Relaxed structures from a DFT study of these cases:
- the reaction O-H* + MoCl5 → O-MoCl4* + HCl at a full inhibitor layer of bis(dimethylamino)dimethylsilane (bound by SiMe2(NMe2)2 + H* → SiC4H12N* + C2H7N; 0.7 per nm²) on methylated amorphous SiO2 (a model of SiOCH), with 2.8 Si-CH3 and 1.4 OH per nm²
- the reaction O-[C4H12NSi]* + MoCl5 → O-MoCl4* + [C4H12NSi]Cl at a full inhibitor layer of bis(dimethylamino)dimethylsilane (bound by SiMe2(NMe2)2 + H* → SiC4H12N* + C2H7N; 0.7 per nm²) on methylated amorphous SiO2 (a model of SiOCH), with 2.8 Si-CH3 and 1.4 OH per nm²
- MoCl5 adsorbed on a full inhibitor layer of bis(dimethylamino)dimethylsilane (bound by SiMe2(NMe2)2 + H* → SiC4H12N* + C2H7N; 0.7 per nm²) on methylated amorphous SiO2 (a model of SiOCH), with 2.8 Si-CH3 and 1.4 OH per nm²

They can include metastable forms and reference structures, such as a clean host or a free molecule. Learned potentials proposed many of the starting structures, and made any amorphous part.

A slab (C8H31NO56Si30), relaxed in r2SCAN+rVV10 with the first 34 atoms held:
126
Lattice="12.0481 0 0 -0.1842 12.0409 0 0 0 27.5" pbc="T T F"
H 6.495 8.504 6
H 1.397 2.37 6.221
H 5.891 4.253 6.189
H 11.44 11.547 6.235
O 0.269 11.591 6.618
O 0.771 2.226 6.933
O 8.161 3.645 7.092
H 10.633 4.226 7.212
Si 6.606 3.958 7.436
Si 6.571 8.685 7.449
Si 0.771 0.764 7.654
O 7.192 10.182 7.743
H 2.94 4.14 7.884
Si 9.444 3.98 8.027
O 5.941 2.668 8.148
O 7.549 7.546 8.092
O 5.076 8.57 8.086
O 2.237 0.405 8.21
O 6.488 5.182 8.481
O 9.145 0.083 8.704
O 11.695 0.874 8.784
O 9.067 5.368 8.81
O 3.884 10.753 8.875
O 9.703 2.679 8.951
Si 7.654 6.183 8.968
Si 7.948 10.878 9
Si 3.326 0.06 9.347
Si 10.2 1.178 9.301
Si 4.285 9.267 9.312
O 8.806 9.659 9.647
O 2.968 8.441 9.835
O 6.863 11.426 10.101
O 5.329 9.28 10.562
O 2.308 11.819 10.685
Si 3.014 4.301 9.33
O 3.012 5.895 9.467
O 4.473 1.164 9.662
Si 5.365 2.516 9.669
O 4.381 3.745 9.989
O 1.798 3.606 10.149
O 7.306 6.466 10.516
Si 2.85 7.024 10.581
O 6.535 2.633 10.808
O 10.324 1.088 10.904
Si 9.206 9.485 11.213
O 1.41 6.788 11.294
O 11.727 3.26 11.544
O 10.682 10.035 11.487
O 4.137 7.031 11.582
Si 1.299 3.315 11.664
O 9.019 7.971 11.72
Si 7.095 11.468 11.713
Si 10.466 2.332 11.929
O 9.039 3.157 11.874
Si 4.966 8.403 11.918
Si 7.576 2.415 12.035
Si 7.673 7.097 11.951
Si 2.012 0.294 12.135
O 7.931 0.85 12.055
O 8.18 10.356 12.097
O 1.973 1.929 12.204
O 0.322 11.834 12.343
O 6.408 7.97 12.517
O 1.687 4.569 12.649
O 5.867 11.264 12.742
Si 1.16 6.117 12.758
Si 11.439 10.608 12.794
O 3.968 9.248 12.863
O 7.998 5.967 13.033
O 0.278 9.352 13.287
O 2.755 11.621 13.256
O 10.761 1.816 13.418
O 11.7 6.12 13.364
O 7.063 2.755 13.536
H 9.21 3.892 13.742
O 1.933 7.166 13.746
O 10.415 11.24 13.9
Si 3.353 10.28 13.958
Si 1.139 8.477 14.346
Si 5.97 11.24 14.406
Si 10.317 0.702 14.506
O 9.162 4.282 14.625
Si 8.497 5.776 14.573
H 7.073 9.115 14.706
H 8.287 10.386 14.723
O 8.758 0.992 14.809
O 6.209 0.723 14.931
Si 7.37 1.855 14.902
H 2.873 1.954 14.943
Si 11.296 6.485 14.939
O 2.266 9.497 14.883
O 4.543 10.691 14.945
H 1.154 2.364 15.022
O 9.705 6.815 14.951
C 7.283 10.129 15.048
H 6.222 5.483 15.425
O 0.061 7.855 15.383
C 2.021 2.08 15.621
C 7.098 6.057 15.73
H 6.828 7.114 15.718
O 11.156 0.922 15.841
H 11.38 4.184 15.804
H 0.853 5.056 16.085
C 11.812 5.143 16.085
H 7.25 10.136 16.141
N 1.767 0.839 16.335
H 2.259 2.917 16.298
H 3.811 0.395 16.486
C 7.244 2.761 16.492
H 6.351 3.386 16.528
H 8.117 3.372 16.7
H 7.352 5.791 16.756
H 0.02 10.16 16.759
Si 0.204 0.584 17.017
C 2.924 0.436 17.123
H 11.502 5.38 17.106
H 7.147 2.006 17.276
H 2.592 11.482 17.543
C 11.873 10.865 17.568
H 3.139 1.136 17.948
H 10.848 10.701 17.907
H 11.944 2.799 18.066
C 11.869 1.764 18.407
H 0.485 10.612 18.398
H 10.858 1.614 18.794
H 0.517 1.637 19.24

A slab (C8Cl5H31MoNO56Si30, net moment 1 μB), relaxed in r2SCAN+rVV10 with the first 34 atoms held:
132
Lattice="12.0481 0 0 -0.1842 12.0409 0 0 0 27.5" pbc="T T F"
H 6.495 8.504 6
H 1.397 2.37 6.221
H 5.891 4.253 6.189
H 11.44 11.547 6.235
O 0.269 11.591 6.618
O 0.771 2.226 6.933
O 8.161 3.645 7.092
H 10.633 4.226 7.212
Si 6.606 3.958 7.436
Si 6.571 8.685 7.449
Si 0.771 0.764 7.654
O 7.192 10.182 7.743
H 2.94 4.14 7.884
Si 9.444 3.98 8.027
O 5.941 2.668 8.148
O 7.549 7.546 8.092
O 5.076 8.57 8.086
O 2.237 0.405 8.21
O 6.488 5.182 8.481
O 9.145 0.083 8.704
O 11.695 0.874 8.784
O 9.067 5.368 8.81
O 3.884 10.753 8.875
O 9.703 2.679 8.951
Si 7.654 6.183 8.968
Si 7.948 10.878 9
Si 3.326 0.06 9.347
Si 10.2 1.178 9.301
Si 4.285 9.267 9.312
O 8.806 9.659 9.647
O 2.968 8.441 9.835
O 6.863 11.426 10.101
O 5.329 9.28 10.562
O 2.308 11.819 10.685
Si 3.015 4.297 9.33
O 3.016 5.891 9.47
O 4.475 1.163 9.664
Si 5.366 2.516 9.669
O 4.381 3.744 9.991
O 1.8 3.589 10.142
O 7.295 6.467 10.512
Si 2.847 7.023 10.58
O 6.541 2.642 10.802
O 10.331 1.088 10.904
Si 9.2 9.476 11.215
O 1.4 6.784 11.276
O 10.683 10.009 11.488
O 11.734 3.258 11.552
O 4.128 7.037 11.588
Si 1.306 3.31 11.661
O 9.005 7.964 11.722
Si 7.096 11.472 11.714
Si 10.476 2.33 11.931
O 9.052 3.156 11.878
Si 4.962 8.408 11.919
O 7.939 0.857 12.036
Si 7.582 2.42 12.028
Si 7.655 7.093 11.951
Si 2.005 0.288 12.135
O 8.185 10.362 12.098
O 1.97 1.924 12.214
O 0.312 11.826 12.326
O 6.402 7.979 12.519
O 1.704 4.571 12.629
Si 1.16 6.116 12.743
Si 11.451 10.586 12.785
O 5.875 11.284 12.753
O 3.983 9.269 12.863
O 7.942 5.952 13.032
O 0.298 9.347 13.288
O 2.726 11.614 13.271
O 10.775 1.799 13.422
O 11.707 6.097 13.352
O 7.064 2.764 13.526
H 9.244 3.938 13.683
O 1.943 7.164 13.717
O 10.42 11.221 13.89
Si 3.352 10.28 13.967
H 3.252 3.48 14.306
Si 10.26 0.669 14.449
Si 1.148 8.462 14.352
Si 5.961 11.258 14.42
H 4.931 3.98 14.547
O 9.214 4.31 14.575
Si 8.507 5.786 14.555
O 8.715 0.956 14.737
H 8.263 10.341 14.727
H 7.003 9.118 14.785
O 6.192 0.748 14.938
Si 7.363 1.87 14.896
Si 11.27 6.478 14.918
O 9.693 6.87 14.858
O 2.295 9.46 14.882
H 4.412 2.36 15.037
C 4.108 3.406 14.986
O 4.525 10.73 14.955
C 7.256 10.138 15.079
O 0.076 7.815 15.367
H 11.861 4.18 15.612
H 6.337 5.345 15.615
H 2.449 5.421 15.609
H 6.8 7.046 15.736
H 4.123 5.928 15.813
C 7.172 6.021 15.792
O 11.01 0.863 15.885
C 11.655 5.129 16.11
C 3.333 5.306 16.246
H 7.248 10.191 16.171
N 3.775 3.92 16.311
Cl 1.545 1.826 16.424
C 7.346 2.75 16.498
H 8.196 3.413 16.624
H 6.417 3.3 16.659
H 0.466 5.397 16.725
H 10.813 4.951 16.78
H 7.536 5.856 16.808
H 4.72 0.984 16.978
Cl 0.17 10.543 17.029
H 3.105 5.695 17.237
H 7.412 1.974 17.266
Si 3.163 2.833 17.474
Mo 11.5 0.557 17.625
C 4.297 1.435 17.876
H 3.738 0.664 18.412
Cl 10.726 2.625 18.371
Cl 9.429 11.605 18.369
H 5.118 1.774 18.512
H 1.563 4.306 18.645
C 2.435 3.714 18.923
H 3.179 4.376 19.373
Cl 0.845 0.501 19.456
H 2.118 2.994 19.678

A slab (C4Cl4H19MoO56Si29, net moment 1 μB), relaxed in r2SCAN+rVV10 with the first 34 atoms held:
113
Lattice="12.0481 0 0 -0.1842 12.0409 0 0 0 27.5" pbc="T T F"
H 6.495 8.504 6
H 1.397 2.37 6.221
H 5.891 4.253 6.189
H 11.44 11.547 6.235
O 0.269 11.591 6.618
O 0.771 2.226 6.933
O 8.161 3.645 7.092
H 10.633 4.226 7.212
Si 6.606 3.958 7.436
Si 6.571 8.685 7.449
Si 0.771 0.764 7.654
O 7.192 10.182 7.743
H 2.94 4.14 7.884
Si 9.444 3.98 8.027
O 5.941 2.668 8.148
O 7.549 7.546 8.092
O 5.076 8.57 8.086
O 2.237 0.405 8.21
O 6.488 5.182 8.481
O 9.145 0.083 8.704
O 11.695 0.874 8.784
O 9.067 5.368 8.81
O 3.884 10.753 8.875
O 9.703 2.679 8.951
Si 7.654 6.183 8.968
Si 7.948 10.878 9
Si 3.326 0.06 9.347
Si 10.2 1.178 9.301
Si 4.285 9.267 9.312
O 8.806 9.659 9.647
O 2.968 8.441 9.835
O 6.863 11.426 10.101
O 5.329 9.28 10.562
O 2.308 11.819 10.685
Si 3.016 4.3 9.331
O 3.006 5.894 9.473
O 4.471 1.165 9.661
Si 5.366 2.515 9.67
O 4.387 3.749 9.988
O 1.806 3.592 10.147
O 7.309 6.461 10.517
Si 2.847 7.026 10.586
O 6.532 2.621 10.814
O 10.329 1.094 10.902
Si 9.203 9.477 11.211
O 1.408 6.796 11.3
O 11.728 3.281 11.532
O 10.687 10.018 11.471
O 4.136 7.034 11.583
Si 1.303 3.32 11.665
O 9.018 7.966 11.719
Si 7.096 11.466 11.716
Si 10.466 2.356 11.903
O 9.034 3.163 11.862
Si 4.967 8.404 11.921
Si 7.575 2.41 12.04
Si 7.673 7.089 11.956
Si 2.008 0.292 12.135
O 7.943 0.847 12.064
O 8.189 10.358 12.096
O 1.953 1.926 12.213
O 0.319 11.82 12.337
O 6.41 7.968 12.515
O 1.696 4.575 12.64
O 5.871 11.266 12.747
Si 1.164 6.121 12.764
Si 11.449 10.582 12.773
O 3.975 9.253 12.867
O 8 5.964 13.041
O 0.273 9.336 13.294
O 2.74 11.619 13.261
O 10.766 1.822 13.39
O 11.708 6.117 13.372
O 7.08 2.754 13.545
H 9.206 3.902 13.721
O 1.942 7.168 13.75
O 10.406 11.226 13.872
Si 3.355 10.283 13.963
Si 10.285 0.686 14.414
Si 1.141 8.469 14.363
Si 5.97 11.238 14.417
O 9.173 4.273 14.613
Si 8.505 5.769 14.583
H 7.069 9.105 14.678
O 8.785 1.013 14.839
H 8.282 10.373 14.771
O 6.238 0.72 14.931
Si 7.373 1.868 14.924
O 2.262 9.504 14.882
O 4.533 10.713 14.95
Si 11.307 6.47 14.956
O 9.716 6.802 14.958
C 7.267 10.109 15.055
O 0.067 7.845 15.395
H 6.251 5.416 15.468
O 11.26 0.892 15.74
C 7.106 6.035 15.74
H 6.793 7.08 15.69
H 11.414 4.159 15.779
H 0.875 5.034 16.085
C 11.833 5.117 16.082
H 7.207 10.086 16.145
C 7.261 2.752 16.521
H 6.316 3.286 16.618
H 8.085 3.438 16.694
H 7.378 5.823 16.775
H 11.522 5.322 17.108
Cl 1.615 1.788 17.332
H 7.284 1.98 17.295
Mo 11.662 0.637 17.474
Cl 9.506 11.498 17.848
Cl 0.577 10.838 18.069
Cl 10.962 2.146 18.999
